Relaxed point defects in SrSiO3 (C2/c)

Each is one defect in a periodic cell, named by the atoms that it adds and removes. Nearby atoms may have rearranged, and its site needn't be the most stable one. Unless it was free, the lattice is the bulk crystal's, which may come from another functional.

One interstitial Na atom (NaO108Si36Sr36, charge +1), relaxed in r2SCAN:
181
Lattice="0 -14.3044 0 10.1814 -3.5761 -10.1294 8.337 -7.1522 10.1244" pbc="T T T"
O 9.187 -11.21 -9.004
O 9.28 -3.985 -8.965
Na 11.242 -17.283 -7.641
O 9.162 -15.254 -7.596
Si 7.617 -14.608 -7.555
Si 10.701 -14.607 -7.631
O 7.872 -12.956 -7.575
O 10.526 -12.969 -7.602
Si 9.192 -11.939 -7.591
O 9.178 -8.079 -7.597
Si 10.737 -7.47 -7.635
Si 7.635 -7.439 -7.561
O 7.863 -5.768 -7.581
O 10.522 -5.81 -7.619
Si 9.196 -4.803 -7.597
O 11.372 -15.125 -6.278
O 13.117 -18.473 -6.164
O 9.228 -11.207 -6.18
O 11.389 -7.837 -6.229
O 9.329 -3.996 -6.226
O 7.021 -14.961 -6.119
O 13.199 -11.396 -6.125
O 7.03 -7.779 -6.128
Sr 7.092 -12.45 -5.051
Sr 9.245 -9.011 -5.069
Sr 13.285 -8.88 -5.057
Sr 9.219 -16.143 -5.01
Sr 13.324 -16.004 -5.005
Sr 11.257 -12.474 -5.03
Sr 11.277 -5.423 -5.008
Sr 7.074 -5.311 -5.031
O 13.299 -13.822 -3.953
O 9.333 -13.664 -4
O 7.155 -10.259 -3.95
O 9.309 -6.495 -4.009
O 13.331 -20.988 -3.944
O 7.171 -17.422 -3.94
O 11.146 -17.209 -3.892
O 4.965 -13.632 -3.889
O 11.136 -10.058 -3.892
O 4.972 -6.473 -3.895
O 14.685 -19.24 -2.551
Si 14.902 -17.584 -2.568
Si 8.723 -14.006 -2.563
O 14.664 -12.085 -2.562
Si 14.886 -10.429 -2.575
O 8.498 -8.508 -2.552
Si 8.716 -6.853 -2.569
Si 13.36 -20.256 -2.528
O 12.035 -19.239 -2.512
Si 11.807 -17.582 -2.491
O 13.356 -16.946 -2.527
Si 7.176 -16.685 -2.528
O 5.853 -15.669 -2.524
O 8.498 -15.663 -2.534
Si 5.635 -14.013 -2.496
O 7.178 -13.37 -2.535
Si 13.337 -13.096 -2.536
O 12.017 -12.078 -2.504
Si 11.797 -10.421 -2.487
O 13.344 -9.786 -2.534
Si 7.175 -9.527 -2.536
O 5.851 -8.509 -2.518
Si 5.628 -6.854 -2.492
O 7.173 -6.213 -2.526
O 15.568 -17.21 -1.17
O 9.385 -13.628 -1.165
O 3.207 -10.057 -1.167
O 15.545 -10.076 -1.167
O 9.387 -6.477 -1.174
O 3.207 -2.898 -1.174
O 13.386 -20.995 -1.121
O 17.38 -20.805 -1.056
O 7.188 -17.42 -1.117
O 11.203 -17.227 -1.058
O 13.377 -13.839 -1.129
O 5.038 -13.671 -1.055
O 17.383 -13.635 -1.063
O 7.198 -10.265 -1.126
O 11.197 -10.061 -1.054
O 5.023 -6.502 -1.059
Sr 3.144 -12.467 -0.065
Sr 1.083 -1.764 -0.072
Sr 17.394 -23.28 -0.049
Sr 11.273 -19.736 0.014
Sr 15.43 -19.666 0.001
Sr 5.126 -16.186 -0.016
Sr 17.45 -16.165 0.006
Sr 9.267 -16.097 0.007
Sr 13.418 -16.026 -0.007
Sr 11.27 -12.583 0.018
Sr 15.405 -12.535 -0.03
Sr 7.265 -12.45 -0.012
Sr 5.109 -8.997 0.007
Sr 1.081 -8.856 -0.026
Sr 9.256 -8.937 0.005
Sr 13.401 -8.872 -0.006
Sr 3.091 -5.376 0
Sr 7.256 -5.304 -0.003
O 13.5 -18.533 1.058
O 7.307 -14.977 1.055
O 11.323 -14.771 1.117
O 1.139 -11.512 1.105
O 13.503 -11.387 1.06
O 5.157 -11.187 1.116
O 7.318 -7.803 1.06
O 11.318 -7.621 1.12
O 1.152 -4.25 1.059
O 5.133 -4.043 1.121
O 15.299 -22.128 1.165
O 9.137 -18.551 1.168
O 2.856 -14.889 1.215
O 15.313 -14.945 1.158
O 9.143 -11.407 1.17
O 2.96 -7.84 1.172
O 11.347 -18.816 2.53
Si 12.893 -18.179 2.491
O 10.022 -16.522 2.548
O 12.673 -16.522 2.511
Si 11.347 -15.506 2.529
O 5.152 -15.255 2.514
Si 6.713 -14.613 2.487
O 6.488 -12.959 2.509
Si 5.185 -11.915 2.53
O 11.351 -11.668 2.532
Si 12.896 -11.029 2.492
O 12.669 -9.374 2.511
Si 11.344 -8.356 2.531
O 5.171 -8.092 2.533
Si 6.715 -7.449 2.494
O 6.489 -5.793 2.513
Si 5.162 -4.781 2.532
Si 9.801 -18.179 2.569
Si 3.648 -14.584 2.569
O 3.855 -12.929 2.551
Si 9.804 -11.033 2.571
O 10.022 -9.376 2.551
Si 3.624 -7.461 2.572
O 3.842 -5.804 2.551
O 13.556 -18.551 3.892
O 7.352 -14.996 3.893
O 11.371 -14.77 3.941
O 13.563 -11.399 3.892
O 5.21 -11.186 3.944
O 7.377 -7.817 3.897
O 11.37 -7.622 3.944
O 5.184 -4.039 3.941
O 9.196 -18.532 4.003
O 9.2 -11.392 4.004
Sr 11.416 -19.735 5.045
Sr 11.415 -12.587 5.047
Sr 5.261 -16.174 5.071
Sr 13.428 -16.089 5.056
Sr 9.271 -16.024 5.062
Sr 7.264 -12.517 5.063
Sr 5.255 -8.995 5.052
Sr 9.267 -8.873 5.064
Sr 13.418 -8.938 5.057
Sr 7.263 -5.367 5.056
O 11.492 -17.213 6.12
O 5.314 -13.65 6.122
O 11.496 -10.085 6.116
O 5.316 -6.489 6.127
O 9.317 -20.992 6.183
O 7.131 -17.203 6.236
O 9.309 -13.839 6.18
O 7.125 -10.061 6.232
Si 10.885 -17.572 7.549
Si 10.89 -10.437 7.547
Si 9.343 -20.254 7.592
O 8.019 -19.232 7.609
O 10.664 -19.229 7.57
Si 7.799 -17.576 7.633
O 9.341 -16.933 7.594
Si 9.338 -13.104 7.592
O 8.014 -12.086 7.619
O 10.665 -12.091 7.579
Si 7.793 -10.431 7.629
O 9.342 -9.8 7.58
O 9.369 -20.988 9.005
O 9.363 -13.842 9.003
